Relaxed structures: amorphous SiO2/HfO2 with an oxide layer of 75% Gd and 25% Nd

Each slab has the added oxide between SiO2 below and HfO2 above. Learned potentials melted, quenched and relaxed it. DFT then relaxed only its middle, for up to 12 steps.

A slab (Gd6Hf24Nd2O108Si24), relaxed in r2SCAN:
164
Lattice="10.5 0 0 0 10.5 0 0 0 29" pbc="T T F"
O 5.556 5.339 5.123
O 2.915 6.08 5.15
O 4.749 7.971 5.244
O 3.831 10.454 5.162
O 6.627 9.704 5.266
O 1.243 9.675 5.397
Si 4.431 6.442 5.628
O 7.293 3.114 5.675
O 9.223 9.119 5.665
Si 5.069 9.499 5.702
O 1.045 4.351 5.784
O 0.517 7.113 5.782
Si 2.395 0.167 5.96
O 1.891 1.73 6.015
Si 1.555 5.878 6.039
O 9.864 2.401 6.086
Si 6.113 4.17 6.121
Si 0.204 8.68 6.173
Si 7.862 9.688 6.343
Si 0.844 2.901 6.52
O 4.822 3.277 6.594
Si 8.362 2.306 6.652
O 8.015 0.734 6.832
O 4.457 6.346 7.242
O 5.171 9.845 7.301
O 2.683 10.059 7.447
O 6.718 4.893 7.46
O 1.917 5.953 7.62
O 7.599 8.615 7.558
O 0.293 8.938 7.78
O 8.348 3.036 8.123
O 0.941 3.118 8.133
Si 4.509 2.993 8.173
Si 3.371 5.82 8.305
Si 4.021 10.445 8.283
O 3.85 1.557 8.372
Si 7.117 3.914 8.704
O 3.652 4.265 8.723
O 5.875 2.945 9.036
Si 7.607 8.624 9.216
Si 0.163 8.996 9.37
Si 1.054 3.477 9.698
O 3.234 6.62 9.689
O 7.212 7.173 9.811
O 9.096 8.99 9.761
O 4.083 9.873 9.773
O 0.737 10.469 9.792
O 6.632 9.713 9.914
O 7.59 4.654 10.023
O 0.876 7.738 10.081
O 1.184 5.001 10.212
O 2.001 2.297 10.419
O 10.21 2.705 10.369
Si 1.852 6.524 10.588
Si 0.685 1.306 10.677
Si 7.318 5.989 10.912
Si 5.292 9.663 10.866
O 5.124 8.346 11.708
O 8.668 6.053 11.836
O 5.318 0.426 11.915
O 6.049 5.725 11.878
O 0.17 0.969 12.133
O 2.203 6.64 12.119
Nd 10.064 3.247 12.875
Nd 4.165 7.001 13.168
O 7.868 2.89 13.314
Si 8.97 6.431 13.415
Si 4.987 0.649 13.486
Gd 6.196 4.303 13.546
O 4.249 2.107 13.611
O 3.934 4.635 13.597
O 9.164 7.997 13.588
Gd 9.882 10.004 13.564
O 10.241 5.481 13.844
O 1.7 3.045 13.936
O 4.03 9.921 14.033
O 1.344 9.658 14.07
Si 3.28 3.31 14.203
O 7.689 5.831 14.239
O 6.335 0.782 14.377
O 9.771 1.574 14.566
Si 2.69 9.456 14.902
Hf 7.796 1.907 15.122
O 5.42 6.285 15.308
O 2.944 7.886 15.283
O 3.342 3.232 15.839
O 7.103 3.68 15.806
Gd 1.207 1.915 15.905
Gd 0.549 5.691 15.934
Hf 7.099 5.735 16.248
O 2.52 10.454 16.167
O 10.296 3.705 16.31
O 8.374 0.403 16.369
O 9.038 6.527 16.413
Gd 4.126 6.991 17.065
O 2.513 5.331 17.447
O 6.883 7.237 17.736
O 5.267 5.102 17.76
O 10.487 1.682 17.9
O 5.131 2.019 17.928
O 2.437 2.066 17.871
Hf 3.759 3.652 17.866
O 4.897 8.864 17.878
Gd 3.831 0.222 17.956
Hf 9.448 3.59 18.147
O 9.93 8.842 18.131
Hf 9.019 0.247 18.191
O 10.492 5.483 18.193
O 7.963 4.964 18.36
Hf 8.983 6.979 18.433
O 8.067 2.181 18.651
O 2.27 7.47 18.95
O 7.394 10.262 19.167
Hf 1.556 5.614 19.411
Hf 6.2 8.634 19.385
O 2.218 10.48 19.427
Hf 6.305 1.727 19.498
Hf 1.284 1.841 19.514
Hf 6.328 5.507 19.498
Hf 0.981 8.893 19.546
O 2.568 3.835 19.576
O 10.412 3.467 19.899
O 5.022 7 19.948
O 5.084 0.111 19.975
O 10.29 0.193 19.988
O 5.481 3.621 19.961
O 10.444 7.104 20.027
O 7.673 7.151 19.968
O 1.065 1.849 21.602
O 6.315 1.849 21.6
O 1.066 5.349 21.605
O 6.316 5.35 21.602
O 1.069 8.844 21.607
O 6.316 8.847 21.603
O 9.037 1.848 21.794
O 3.788 1.857 21.796
O 3.787 5.359 21.798
O 9.039 5.352 21.798
O 9.04 8.848 21.798
O 3.788 8.854 21.798
Hf 4.903 0.105 22.084
Hf 10.154 0.099 22.085
Hf 4.903 3.607 22.084
Hf 10.153 3.6 22.085
Hf 4.906 7.106 22.087
Hf 10.157 7.1 22.09
Hf 7.566 1.848 23.185
Hf 2.318 1.855 23.186
Hf 7.568 5.349 23.187
Hf 2.318 5.355 23.19
Hf 7.569 8.848 23.187
Hf 2.321 8.853 23.191
O 1.022 0.105 23.56
O 3.464 0.106 23.609
O 6.271 0.103 23.559
O 8.713 0.099 23.609
O 1.022 3.605 23.56
O 3.464 3.606 23.61
O 6.272 3.603 23.558
O 8.713 3.597 23.608
O 1.026 7.1 23.566
O 3.47 7.107 23.617
O 6.276 7.1 23.561
O 8.718 7.1 23.615

A slab (Gd6Hf24Nd2O108Si24), relaxed in r2SCAN:
164
Lattice="10.5 0 0 0 10.5 0 0 0 29" pbc="T T F"
O 7.792 6.409 5.164
O 9.318 0.576 5.278
O 6.5 4.325 5.317
O 5.131 6.697 5.272
O 0.735 9.336 5.302
O 4.4 3.028 5.354
O 9.634 3.344 5.448
O 1.735 3.892 5.539
O 7.236 1.981 5.603
O 2.828 7.731 5.561
Si 6.416 5.857 5.739
O 10.344 5.91 5.655
Si 8.843 1.992 5.938
Si 5.953 2.95 5.919
O 9.013 8.357 5.918
Si 9.833 9.723 6.014
Si 0.259 4.372 6.058
Si 9.035 6.769 6.12
Si 2.049 9.017 6.159
Si 3.193 3.701 6.267
O 2.794 10.474 6.266
Si 3.943 6.858 6.375
O 3.531 5.275 6.748
O 3.059 2.506 7.39
O 6.294 5.914 7.368
O 9.304 1.963 7.507
O 5.747 2.725 7.508
Si 2.815 0.906 7.619
O 4.352 7.884 7.611
O 1.593 8.544 7.642
O 9.842 10.011 7.614
O 0.318 4.396 7.686
O 8.743 6.346 7.692
Si 10.226 0.905 8.341
O 1.346 0.961 8.31
O 3.918 0.04 8.504
Si 7.461 5.685 8.47
O 7.516 4.09 8.787
Si 4.24 8.968 8.825
Si 6.093 3.297 9.004
O 1.555 6.237 9.006
Si 1.655 7.845 9.094
Si 0.565 4.962 9.187
O 5.646 9.003 9.585
O 5.153 4.381 9.734
O 3.073 8.3 9.763
O 9.715 0.885 9.855
O 7.364 6.493 9.905
O 6.352 2.04 10.013
O 9.692 5.375 9.968
O 0.416 8.336 9.984
O 1.236 3.943 10.27
O 7.836 9.652 10.762
O 3.955 1.958 11.049
Si 8.601 6.028 10.954
Si 6.284 9.315 11.038
Si 8.977 0.26 11.148
Si 5.557 1.806 11.417
Nd 5.481 5.684 11.529
Si 0.065 8.276 11.555
O 5.688 0.176 11.775
O 9.281 7.249 11.765
Si 1.325 3.881 11.906
O 10.077 9.801 11.922
O 7.743 5.14 11.986
O 5.752 8.151 12.042
O 8.546 1.388 12.149
Si 2.985 1.382 12.216
O 2.579 10.317 12.21
O 1.645 2.315 12.319
O 2.628 4.806 12.372
O 6.016 2.758 12.644
O 1.142 7.851 12.625
O 0.024 4.354 12.745
Gd 8.293 3.214 13.235
O 3.928 1.364 13.543
Gd 4.394 9.596 13.6
O 4.736 5.547 13.724
Gd 0.927 10.148 13.849
Si 3.188 5.083 13.908
Nd 10.341 6.412 14.227
O 2.291 6.199 14.683
O 10.08 8.728 14.699
O 3.13 3.738 14.783
O 8.085 6.946 14.764
O 9.257 2.52 15.047
Gd 5.03 2.576 15.014
O 6.947 3.925 15.038
O 2.567 9.269 15.091
O 4.91 8.139 15.209
O 6.974 10.023 15.239
O 1.312 1.056 15.453
Gd 6.236 6.103 15.52
Hf 8.382 8.686 15.617
O 4.501 0.551 15.896
Gd 0.969 3.159 15.873
O 9.921 4.885 15.887
Hf 2.982 7.526 16.13
Hf 8.42 3.537 16.539
Hf 5.606 9.548 16.619
Hf 2.608 0.36 16.802
O 4.4 6.305 16.968
O 2.866 2.386 17.149
O 6.881 7.991 17.107
O 1.305 7.473 17.17
O 7.187 2.159 17.349
O 9.245 8.721 17.394
O 6.878 5.15 17.521
O 3.722 8.943 17.465
O 10.175 2.643 17.581
O 0.94 10.356 18.149
Hf 5.389 5.845 18.604
Hf 0.402 8.441 18.608
O 6.148 10.126 18.562
O 3.538 0.529 18.709
O 4.172 4.438 18.884
Hf 7.775 8.754 18.858
Hf 10.482 1.463 19.146
Hf 3.569 2.571 19.055
O 8.742 10.486 19.146
Hf 7.187 1.424 19.17
Hf 3.886 9.265 19.488
O 5.413 7.758 19.605
O 1.723 2.385 19.746
O 9.225 7.755 19.715
O 2.151 8.325 19.699
O 5.467 2.246 19.759
O 8.84 2.434 19.787
O 0.217 1.015 21.384
O 3.714 1.016 21.384
O 7.215 1.017 21.386
O 0.217 6.267 21.376
O 3.717 6.268 21.376
O 7.218 6.268 21.378
O 0.217 3.542 21.574
O 3.714 3.542 21.571
O 7.216 3.544 21.574
O 0.216 8.794 21.574
O 3.722 8.795 21.573
O 7.22 8.796 21.57
Hf 1.965 2.425 21.866
Hf 5.464 2.428 21.864
Hf 8.965 2.427 21.865
Hf 1.969 7.679 21.857
Hf 5.47 7.679 21.857
Hf 8.967 7.678 21.86
Hf 0.218 5.015 22.962
Hf 3.716 5.015 22.96
Hf 7.217 5.015 22.962
Hf 0.217 10.262 22.968
Hf 3.719 10.262 22.967
Hf 7.219 10.263 22.968
O 1.965 1.055 23.342
O 5.462 1.06 23.34
O 8.969 1.058 23.34
O 1.966 6.308 23.329
O 5.467 6.31 23.331
O 8.97 6.308 23.334
O 1.967 3.865 23.391
O 5.465 3.869 23.386
O 8.966 3.867 23.389
O 1.97 9.113 23.387
O 5.472 9.116 23.389
O 8.965 9.114 23.392

A slab (Gd6Hf24Nd2O108Si24), relaxed in r2SCAN:
164
Lattice="10.5 0 0 0 10.5 0 0 0 29" pbc="T T F"
O 3.676 7.601 5.024
O 5.307 5.463 5.239
O 3.082 10.198 5.157
O 2.122 2.226 5.32
O 2.661 4.949 5.314
O 0.123 4.007 5.515
O 5.762 9.239 5.53
Si 3.829 6.07 5.621
O 0.396 0.261 5.748
Si 4.127 9.036 5.703
O 7.866 4.524 5.772
O 7.292 7.121 5.764
O 8.358 9.813 5.827
Si 1.979 0.696 5.896
O 8.884 2.026 5.873
Si 1.704 3.715 5.877
Si 6.698 5.622 6.12
Si 9.169 3.607 6.198
Si 7.172 8.71 6.196
Si 9.377 0.523 6.326
O 3.804 6.419 7.204
O 4.008 9.13 7.319
O 2.336 0.606 7.491
O 1.901 3.538 7.479
O 6.119 5.39 7.671
O 9.402 3.874 7.783
O 7.287 8.563 7.83
O 9.405 0.626 7.953
O 8.967 6.445 8.066
Si 3.455 10.267 8.315
Si 4.685 5.792 8.395
Si 9.754 5.168 8.688
O 0.86 5.498 8.74
Si 8.414 7.812 8.741
O 4.608 0.813 8.837
Si 1.975 4.299 8.883
O 3.568 4.754 9.046
O 9.689 8.8 9.006
Si 9.591 10.388 9.369
O 2.935 9.457 9.649
O 5.099 6.59 9.743
O 1.401 3.496 10.108
O 0.346 0.541 10.174
O 9.279 4.905 10.194
O 7.805 7.401 10.171
Si 4.804 1.397 10.374
O 8.383 10.439 10.493
O 6.333 1.959 10.563
O 3.845 2.517 10.931
O 5.98 4.495 11.214
Si 5.261 5.923 11.211
Si 3.317 9.559 11.234
O 4.548 0.085 11.343
Si 0.758 0.582 11.74
Si 6.604 3.074 11.711
Si 9.227 4.573 11.75
Si 7.707 7.229 11.754
O 8.199 3.325 11.923
Gd 2.425 3.743 11.969
O 3.824 5.775 12.009
O 1.878 9.904 11.973
O 6.158 6.958 12.091
O 3.808 8.281 12.069
Si 8.41 10.127 12.085
O 8.529 5.976 12.388
O 1.196 1.887 12.514
O 8.341 8.534 12.463
O 9.959 10.449 12.605
O 10.44 4.456 12.778
O 7.242 0.33 12.879
Si 3.516 7.046 13.061
O 6.036 2.592 13.16
O 1.996 7.083 13.565
Si 6.415 1.225 13.992
Gd 0.684 8.902 14.147
O 2.486 3.954 14.163
O 4.444 6.805 14.369
O 5.146 0.517 14.64
Gd 9.285 5.411 14.699
O 1.913 0.003 14.838
Gd 1.279 2.274 14.807
O 7.535 1.473 15.151
O 7.171 5.244 15.212
O 0.052 7.037 15.53
Nd 2.061 5.66 15.557
O 9.678 9.508 15.655
O 0.177 4.157 15.793
Hf 5.578 6.05 15.835
Gd 3.629 0.143 16.098
Hf 8.713 0.53 16.394
O 10.31 1.573 16.386
O 4.035 4.891 16.483
O 2.887 2.19 16.564
O 2.677 8.053 16.724
O 6.315 7.617 16.762
Nd 0.18 8.356 17.528
Gd 10.334 3.229 17.84
Hf 3.688 3.418 17.875
O 8.302 1.684 18.081
O 5.276 2.049 18.133
O 1.838 4.374 18.149
O 8.425 9.6 18.088
O 8.469 4.358 18.236
O 4.999 9.879 18.151
O 1.842 10.062 18.169
O 5.558 4.565 18.286
Hf 6.614 8.504 18.494
Hf 3.276 8.557 18.543
Hf 6.934 3.063 18.726
O 10.233 6.486 18.818
O 4.853 7.444 19.118
O 2.02 7.386 19.418
O 10.452 1.658 19.529
O 7.247 6.892 19.525
O 3.217 1.833 19.578
Hf 8.681 0.426 19.771
Hf 1.588 0.59 19.845
Hf 5.011 0.721 19.759
Hf 1.57 5.544 19.769
Hf 8.763 5.603 19.763
Hf 5.375 5.721 19.866
O 6.863 1.695 20.165
O 3.521 4.784 20.161
O 6.866 9.686 20.225
O 10.427 4.443 20.329
O 10.354 9.742 20.27
O 3.439 9.809 20.304
O 6.975 4.415 20.358
O 1.678 0.4 21.922
O 5.178 0.403 21.917
O 8.669 0.402 21.919
O 1.68 5.652 21.927
O 5.183 5.655 21.929
O 8.671 5.653 21.931
O 1.683 3.123 22.116
O 5.179 3.126 22.121
O 8.678 3.127 22.119
O 1.681 8.373 22.118
O 5.184 8.373 22.122
O 8.68 8.373 22.118
Hf 3.431 4.239 22.409
Hf 6.929 4.243 22.412
Hf 10.431 4.24 22.408
Hf 3.433 9.487 22.402
Hf 6.931 9.489 22.402
Hf 10.43 9.488 22.404
Hf 5.179 1.649 23.505
Hf 1.68 1.65 23.506
Hf 8.677 1.652 23.505
Hf 1.682 6.903 23.51
Hf 5.183 6.902 23.515
Hf 8.68 6.903 23.514
O 3.433 0.353 23.875
O 6.926 0.356 23.877
O 10.423 0.355 23.875
O 3.428 2.795 23.935
O 6.929 2.798 23.935
O 10.431 2.796 23.928
O 3.431 5.605 23.884
O 6.928 5.606 23.893
O 10.432 5.606 23.882
O 3.432 8.047 23.933
O 10.431 8.049 23.933
O 6.933 8.051 23.937

A slab (Gd6Hf24Nd2O108Si24), relaxed in r2SCAN:
164
Lattice="10.5 0 0 0 10.5 0 0 0 29" pbc="T T F"
O 2.317 4.683 5.027
O 4.77 3.497 5.22
O 10.159 4.002 5.189
O 4.715 6.122 5.298
O 7.372 3.883 5.579
Si 3.841 4.795 5.619
O 1.594 2.268 5.801
Si 1.159 3.825 5.816
O 6.919 7.622 5.831
O 6.469 1.469 6.053
Si 6.066 3.047 6.104
Si 8.874 3.632 6.141
O 2.811 0.039 6.173
O 8.157 9.908 6.174
Si 5.41 7.195 6.308
O 8.982 2.022 6.434
O 4.389 8.449 6.376
O 9.612 7.793 6.588
Si 7.846 0.887 6.73
Si 8.081 8.376 6.715
Si 2.26 1.358 6.95
Si 3.17 9.232 7.066
O 3.602 4.779 7.218
O 1.856 8.238 7.233
O 1.033 4.197 7.402
O 8.996 4.578 7.464
O 5.712 3.369 7.675
Si 0.318 7.854 7.709
O 3.384 2.216 7.762
O 5.585 6.609 7.823
O 1.217 0.791 8.052
Si 4.162 3.597 8.161
O 7.768 0.681 8.316
Si 10.361 4.846 8.316
O 7.567 8.204 8.274
O 3.718 9.927 8.443
O 0.245 6.421 8.482
O 10.392 9.069 8.685
Si 6.385 7.393 9.017
Si 0.349 0.08 9.176
O 9.987 1.379 9.681
O 4.078 3.811 9.717
O 10.082 4.052 9.702
O 5.403 8.448 9.719
Si 4.628 9.856 9.793
O 5.705 0.573 9.934
Si 7.333 0.871 9.894
O 7.692 2.53 10.128
O 6.962 6.414 10.177
Si 9.339 2.738 10.309
O 1.059 10.266 10.6
O 8.126 0.128 11.069
O 1.91 7.765 11.086
O 3.606 9.845 11.059
Si 4.082 4.197 11.266
O 2.955 5.322 11.404
Si 2.113 9.336 11.451
O 5.58 4.733 11.645
Si 6.507 6.104 11.711
O 9.504 2.745 11.916
O 3.892 2.878 12.179
Si 2.163 6.533 12.152
O 5.676 7.386 12.226
Gd 10.025 0.593 12.487
O 7.622 5.633 12.777
Gd 7.361 3.218 12.861
O 0.871 5.994 12.882
O 1.556 9.707 12.914
O 1.427 2.293 13.104
O 3.216 7.176 13.199
Si 2.956 2.573 13.51
Si 4.699 7.698 13.488
O 7.846 1.337 13.936
O 4.651 9.247 13.899
Gd 0.635 4.299 14.183
O 3.671 1.46 14.486
O 2.95 3.896 14.48
O 10.392 0.652 14.626
O 8.893 3.825 14.576
O 6.184 3.88 14.579
O 5.303 6.793 14.713
O 8.236 9.052 14.739
Gd 6.37 10.242 14.836
Nd 2.13 10.203 15.035
Gd 7.4 5.628 15.055
Hf 9.145 1.918 15.436
Gd 4.625 3.184 15.928
O 9.462 6.974 15.905
O 2.693 8.044 15.851
Si 9.131 8.566 15.963
O 0.37 2.771 16.132
O 0.994 5.314 16.228
O 5.97 1.342 16.336
O 0.195 9.129 16.265
Hf 4.435 7.2 16.541
O 5.808 8.669 16.525
O 5.471 5.347 16.832
Hf 1.06 7.198 16.815
O 8.66 1.043 17.169
O 8.43 9.033 17.396
Hf 1.015 3.821 17.614
O 2.935 3.361 17.719
O 2.771 6.489 17.781
O 7.852 3.419 17.932
O 2.292 10.254 17.961
Hf 6.862 1.484 18.111
O 7.615 6.547 18.103
Hf 6.752 8.533 18.373
Nd 10.421 10.327 18.393
O 5.454 2.903 18.512
Hf 6.505 4.861 18.503
O 5.006 7.532 18.613
O 0.143 7.689 18.61
O 5.69 10.325 18.847
O 0.211 2.26 18.853
O 10.196 4.899 18.85
Hf 3.648 10.175 19.373
Hf 3.774 3.327 19.55
Hf 9.162 6.649 19.475
Hf 9.139 3.204 19.576
Hf 3.533 6.584 19.608
O 4.965 5.072 19.725
O 7.941 1.578 19.924
O 3.051 1.46 20.019
O 2.482 4.857 20.043
O 7.951 8.29 20.01
O 7.928 4.932 20.087
O 2.82 8.462 20.059
O 3.933 3.189 21.672
O 9.184 3.186 21.675
O 3.929 6.697 21.67
O 9.181 6.686 21.674
O 3.935 10.188 21.668
O 9.187 10.181 21.675
O 1.408 3.19 21.863
O 6.66 3.188 21.869
O 1.405 6.69 21.863
O 6.656 6.688 21.866
O 1.41 10.189 21.863
O 6.661 10.187 21.868
Hf 2.526 1.439 22.153
Hf 7.776 1.437 22.161
Hf 2.522 4.941 22.154
Hf 7.773 4.94 22.16
Hf 2.525 8.439 22.152
Hf 7.774 8.438 22.159
Hf 5.189 3.187 23.256
Hf 10.441 3.186 23.256
Hf 5.185 6.689 23.254
Hf 10.438 6.688 23.256
Hf 5.188 10.186 23.253
Hf 10.443 10.185 23.255
O 3.897 1.44 23.625
O 9.149 1.439 23.631
O 3.893 4.943 23.625
O 9.147 4.94 23.63
O 3.896 8.444 23.625
O 9.147 8.437 23.632
O 1.089 1.436 23.676
O 6.337 1.437 23.682
O 1.087 4.938 23.679
O 6.334 4.938 23.682
O 1.089 8.438 23.679
O 6.336 8.436 23.681

A slab (Gd6Hf24Nd2O108Si24), relaxed in r2SCAN:
164
Lattice="10.5 0 0 0 10.5 0 0 0 30" pbc="T T F"
O 1.498 8.148 5.469
O 4.139 8.991 5.599
O 9.318 9.075 5.571
O 6.758 9.815 5.839
O 3.448 6.298 5.889
Si 2.994 7.885 6.072
Si 0.307 8.926 6.261
O 0.81 10.486 6.364
Si 5.265 9.789 6.525
Si 8.231 9.89 6.497
O 5.073 0.924 6.7
O 8.931 0.849 6.889
O 4.364 3.748 6.93
O 0.397 2.699 7.142
Si 3.603 5.219 7.15
Si 0.012 1.104 7.252
Si 4.455 2.186 7.537
O 2.082 4.79 7.581
O 2.952 1.601 7.735
O 2.825 8.132 7.68
O 10.45 8.149 7.679
O 5.263 8.869 7.903
O 8.076 9.159 7.93
Si 1.056 3.74 8.25
O 4.382 6.175 8.258
O 8.307 6.559 8.35
Si 4.171 7.804 8.539
Si 9.045 8.014 8.508
O 0.596 0.721 8.75
O 5.297 2.321 8.936
Si 2.056 1.378 9.068
O 6.665 4.502 9.051
O 10.365 4.466 9.057
O 1.826 2.931 9.474
Si 7.549 5.762 9.572
Si 6.005 3.295 10.019
O 2.79 0.425 10.11
O 3.801 8.031 10.091
O 9.348 8.361 10.08
O 6.561 6.91 10.254
Si 10.057 4.466 10.638
O 8.626 5.24 10.693
O 6.971 2.538 11.034
O 10.061 2.899 11.008
O 4.748 3.832 10.958
O 9.212 0.398 11.144
Si 8.953 9.312 11.327
O 7.306 9.229 11.502
O 0.657 5.209 11.57
Si 6.55 7.774 11.625
Si 2.617 0.471 11.715
Si 3.55 8.02 11.688
Si 10.124 1.548 11.863
O 1.109 0.92 12.106
O 3.615 1.625 12.216
O 2.658 6.796 12.248
O 2.962 9.46 12.213
Si 4.133 3.199 12.326
O 5.077 7.958 12.3
O 7.482 6.97 12.624
O 2.87 4.157 12.69
Si 1.832 5.421 12.693
O 9.77 8.852 12.65
Gd 7.099 1.622 13.036
O 9.424 1.939 13.246
O 5.232 2.974 13.502
Si 7.759 6.603 14.14
O 1.157 5.456 14.161
O 8.113 5.085 14.295
Si 10.023 8.749 14.263
O 9.115 7.438 14.719
O 6.196 0.21 14.777
Gd 9.496 3.595 14.829
O 1.052 8.455 14.756
O 7.611 2.456 15.006
O 9.626 10.104 15.057
O 6.665 7.163 15.189
Gd 4.946 1.999 15.559
Nd 4.94 8.854 15.625
O 3.392 0.375 15.655
O 3.91 6.567 16.142
Nd 1.367 6.505 16.199
Gd 1.375 10.254 16.153
Gd 8.011 0.753 16.287
O 5.489 4.197 16.514
O 9.936 2.251 16.632
O 9.854 5.077 16.725
Si 4.232 5.164 16.839
O 2.85 4.291 16.863
Gd 8.185 6.977 16.944
O 10.023 8.303 17.248
O 2.53 8.632 17.198
O 6.609 8.899 17.202
O 6.286 1.727 17.307
Hf 10.043 3.574 18.102
Hf 6.294 3.415 18.325
O 4.469 5.278 18.544
O 7.504 5.415 18.47
O 1.258 2.571 18.563
O 8.225 2.891 18.65
O 1.055 10.482 18.594
O 8.192 0.095 18.728
O 4.352 2.6 18.66
O 1.135 5.204 18.702
Hf 2.753 3.787 18.976
Hf 9.852 9.276 18.957
O 4.551 10.069 18.963
Hf 2.658 9.154 19.097
Hf 6.501 9.293 19.128
O 8.319 7.974 19.305
O 0.754 8.163 19.802
O 3.074 7.446 19.971
O 6.01 7.589 20.052
Hf 4.55 1.279 20.241
O 6.303 2.4 20.206
Hf 7.852 6.239 20.227
Hf 1.065 1.352 20.275
Hf 8.177 1.51 20.267
Hf 4.607 6.237 20.329
Hf 1.147 6.324 20.315
O 9.937 2.535 20.353
O 2.801 2.409 20.563
O 2.826 5.061 20.747
O 9.743 5.572 20.68
O 6.262 5.106 20.82
O 2.716 10.414 20.756
O 6.394 10.486 20.78
O 9.835 10.477 20.752
O 1.055 1.136 22.409
O 4.54 1.129 22.404
O 8.06 1.131 22.409
O 1.057 6.385 22.404
O 4.557 6.381 22.407
O 8.038 6.384 22.409
O 1.051 3.862 22.607
O 4.549 3.852 22.59
O 8.045 3.858 22.597
O 1.055 9.108 22.596
O 4.553 9.105 22.598
O 8.057 9.108 22.606
Hf 2.803 4.976 22.888
Hf 6.295 4.978 22.892
Hf 9.798 4.973 22.889
Hf 2.804 10.226 22.89
Hf 6.303 10.219 22.888
Hf 9.807 10.227 22.895
Hf 1.051 2.39 23.993
Hf 4.547 2.389 23.985
Hf 8.048 2.392 23.987
Hf 1.055 7.642 23.987
Hf 4.552 7.638 23.991
Hf 8.052 7.637 23.993
O 2.799 1.098 24.365
O 6.298 1.098 24.352
O 9.805 1.099 24.367
O 2.805 3.54 24.416
O 6.295 3.538 24.416
O 9.793 3.539 24.415
O 2.805 6.348 24.359
O 6.298 6.346 24.37
O 9.8 6.348 24.355
O 2.802 8.79 24.417
O 6.302 8.788 24.418
O 9.807 8.788 24.419

A slab (Gd6Hf24Nd2O108Si24), relaxed in r2SCAN:
164
Lattice="10.5 0 0 0 10.5 0 0 0 30" pbc="T T F"
O 9.98 6.447 5.473
O 8.835 9.25 5.494
O 1.002 4.284 5.819
O 8.344 1.584 5.9
Si 9.176 7.733 6.111
O 3.7 4.014 6.236
O 8.813 4.104 6.214
O 4.013 0.08 6.274
O 2.123 1.965 6.34
Si 10.143 5.045 6.313
O 7.734 7.048 6.303
O 5.351 8.254 6.267
Si 8.335 0.041 6.422
O 6.27 3.27 6.485
Si 2.203 3.553 6.645
Si 7.845 2.907 6.736
O 1.362 9.98 6.698
O 6.756 10.362 6.762
Si 2.582 0.539 6.927
O 5.545 5.747 6.855
Si 5.262 9.753 6.891
Si 6.294 7.138 6.984
Si 5.084 4.227 7.053
O 10.095 8.07 7.408
O 9.394 0.018 7.678
Si 0.196 9.522 7.763
O 10.331 5.324 7.915
O 1.98 3.914 8.233
O 7.871 2.614 8.351
O 2.798 0.661 8.526
O 6.611 7.559 8.532
O 4.989 9.603 8.478
O 4.756 4.007 8.622
Si 0.583 4.335 8.962
O 10.26 2.956 9.135
O 0.914 9.46 9.212
Si 8.877 2.301 9.532
Si 6.148 8.86 9.457
Si 2.313 10.122 9.717
O 4.016 6.285 9.879
O 7.249 9.841 10.023
Si 4.62 4.772 10.053
O 3.064 8.743 10.053
O 0.972 4.947 10.363
O 6.086 4.753 10.733
Si 3.943 7.63 10.788
O 5.439 8.254 10.825
O 8.579 1.708 10.904
O 2.22 0.506 11.025
O 3.489 4.046 10.977
Si 1.957 4.246 11.467
O 1.38 2.824 11.892
O 8.375 5.683 12
Si 6.861 5.175 12.131
Nd 7.501 0.016 12.215
O 3.385 7.366 12.29
Si 1.835 1.34 12.358
O 1.738 5.282 12.658
O 6.997 3.747 12.952
O 5.926 6.147 12.979
O 0.608 0.644 13.092
O 3.258 1.473 13.198
Si 2.299 6.649 13.281
O 8.141 8.598 13.279
O 5.286 10.106 13.28
Gd 9.373 6.702 13.637
O 1.028 7.611 13.561
Gd 6.024 8.003 14.021
Si 4.036 0.31 14.063
O 7.393 1.513 14.148
Si 7.333 3.097 14.35
O 3.096 6.011 14.562
Gd 0.583 9.668 14.619
O 2.877 9.774 14.559
O 8.616 3.604 15.317
O 0.136 5.407 15.259
O 4.542 0.979 15.516
O 1.677 2.799 15.529
O 6.18 3.484 15.527
O 9.73 7.906 15.633
O 7.42 6.468 15.693
O 4.539 7.891 15.65
O 9.291 0.246 15.869
O 6.702 9.283 15.919
Si 3.602 6.647 15.961
Gd 3.768 3.144 16.11
Hf 0.152 3.627 16.236
Nd 7.029 0.97 16.384
O 2.26 7.359 16.624
Hf 7.356 4.72 16.775
O 4.345 5.481 16.832
Hf 0.39 6.694 16.782
Hf 8.02 8.215 16.79
Gd 3.426 9.56 16.81
O 1.258 9.947 16.779
O 1.472 4.804 17.377
O 9.248 5.31 17.474
Hf 10.119 0.082 17.613
O 0.07 2.07 17.94
O 7.713 2.783 17.916
O 4.125 2.238 18.033
O 9.911 8.251 18.09
O 8.061 10.106 18.18
O 7.294 7.117 18.343
O 4.319 7.952 18.308
O 6.33 4.72 18.601
Hf 4.937 6.154 18.864
Si 1.648 5.133 18.987
O 3.168 10.236 19.043
O 0.633 6.469 19.069
Hf 8.893 6.322 19.243
O 3.178 5.396 19.38
O 0.859 3.994 19.734
O 0.107 10.436 19.694
Hf 4.032 1.419 19.765
Hf 7.363 3.296 19.819
Hf 0.35 2.144 19.947
Hf 0.453 8.521 20.044
Hf 4.069 8.773 20.129
O 5.457 10.261 20.191
O 8.555 4.787 20.266
Gd 7.603 10.134 20.353
O 8.869 1.916 20.521
O 5.764 2.282 20.53
O 5.385 7.211 20.55
O 2.23 1.841 20.58
O 9.16 7.799 20.62
O 2.233 7.928 20.596
O 0.376 3.487 22.229
O 3.875 3.486 22.233
O 7.379 3.49 22.235
O 0.381 8.737 22.242
O 3.89 8.74 22.24
O 7.385 8.741 22.245
O 0.381 0.963 22.424
O 3.881 0.964 22.43
O 7.381 0.967 22.436
O 0.381 6.216 22.428
O 3.881 6.216 22.427
O 7.381 6.217 22.434
Hf 2.13 2.081 22.714
Hf 5.63 2.082 22.721
Hf 9.132 2.082 22.717
Hf 2.132 7.332 22.722
Hf 5.633 7.333 22.727
Hf 9.133 7.336 22.727
Hf 0.379 4.745 23.812
Hf 3.877 4.746 23.814
Hf 7.379 4.747 23.819
Hf 0.383 10 23.82
Hf 3.882 9.998 23.821
Hf 7.383 9.999 23.826
O 2.129 0.65 24.245
O 5.629 0.649 24.25
O 9.136 0.65 24.247
O 2.128 3.457 24.183
O 5.628 3.456 24.188
O 9.13 3.458 24.186
O 2.13 5.896 24.243
O 5.627 5.896 24.25
O 9.132 5.897 24.247
O 2.135 8.707 24.191
O 5.633 8.71 24.196
O 9.133 8.709 24.199
